Relaxed crystal structures

Sr4Zr4O11 (Pm), relaxed in r2SCANh:
{"group": "Pm", "cell": {"a": 5.789, "b": 8.203, "c": 5.827, "beta": 90.08}, "sites": [["Sr", "1a", 0, 0, 0], ["Sr", "1a", 0.4914, 0, 0.5045], ["Sr", "1b", 0.4979, 0.5, 0.4581], ["Sr", "1b", 0.9782, 0.5, 0.9433], ["Zr", "2c", 0.4953, 0.2494, 0.9755], ["Zr", "2c", 0.9943, 0.2506, 0.4734], ["O", "1a", 0.5702, 0, 0.9513], ["O", "1a", 0.928, 0, 0.4521], ["O", "1b", 0.0613, 0.5, 0.4923], ["O", "2c", 0.2122, 0.2137, 0.7585], ["O", "2c", 0.283, 0.2165, 0.257], ["O", "2c", 0.7116, 0.2832, 0.6891], ["O", "2c", 0.7792, 0.2863, 0.188]]}
